Relaxed point defects in Mo2Ta4Ni16Ge7 (I4/mmm)

Each is one defect in a periodic cell, named by the atoms that it adds and removes. Nearby atoms may have rearranged, and its site needn't be the most stable one. Unless it was free, the lattice is the bulk crystal's, which may come from another functional.

One interstitial C atom (CGe14Mo4Ni32Ta8, net moment 2.2 μB), relaxed in r2SCAN with the lattice free:
59
Lattice="-8.0243 0 0 0 -8.0243 0 0 0 11.2516" pbc="T T T"
Ni -4.011 -5.888 1.312
Ni -5.897 -4.001 1.312
Ni -2.124 -4.001 1.312
Ni -4.011 -2.114 1.312
Ni -5.318 -8.014 1.882
Ni -2.703 -8.014 1.882
Ni -8.023 -5.309 1.882
Ni -8.023 -2.694 1.882
Mo -8.023 -8.014 2.135
Ge -5.989 -5.98 2.792
Ge -2.032 -5.98 2.792
Ge -5.989 -2.023 2.792
Ge -2.032 -2.023 2.792
Ni -4.011 -6.736 3.724
Ni -6.745 -4.001 3.724
Ni -1.276 -4.001 3.724
Ni -4.011 -1.266 3.724
Mo -4.011 -4.001 3.937
Ni -6.154 -8.014 4.274
Ni -1.867 -8.014 4.274
Ni -8.023 -6.145 4.274
Ni -8.023 -1.858 4.274
Ge -8.023 -8.014 5.618
Ge -4.011 -8.014 5.618
Ta -5.603 -5.594 5.618
Ta -2.418 -5.594 5.618
Ge -8.023 -4.001 5.618
Ta -5.603 -2.409 5.618
Ta -2.418 -2.409 5.618
Ni -6.154 -8.014 6.962
Ni -1.867 -8.014 6.962
Ni -8.023 -6.145 6.962
Ni -8.023 -1.858 6.962
Mo -4.011 -4.001 7.299
Ni -4.011 -6.736 7.512
Ni -6.745 -4.001 7.512
Ni -1.276 -4.001 7.512
Ni -4.011 -1.266 7.512
Ge -5.989 -5.98 8.443
Ge -2.032 -5.98 8.443
Ge -5.989 -2.023 8.443
Ge -2.032 -2.023 8.443
Mo -8.023 -8.014 9.101
Ni -5.318 -8.014 9.354
Ni -2.703 -8.014 9.354
Ni -8.023 -5.309 9.354
Ni -8.023 -2.694 9.354
Ni -4.011 -5.888 9.924
Ni -5.897 -4.001 9.924
Ni -2.124 -4.001 9.924
Ni -4.011 -2.114 9.924
C -8.023 -8.014 11.244
Ge -4.011 -8.014 11.244
Ta -6.457 -6.448 11.244
Ta -1.564 -6.448 11.244
Ge -8.023 -4.001 11.244
Ge -4.011 -4.001 11.244
Ta -6.457 -1.555 11.244
Ta -1.564 -1.555 11.244
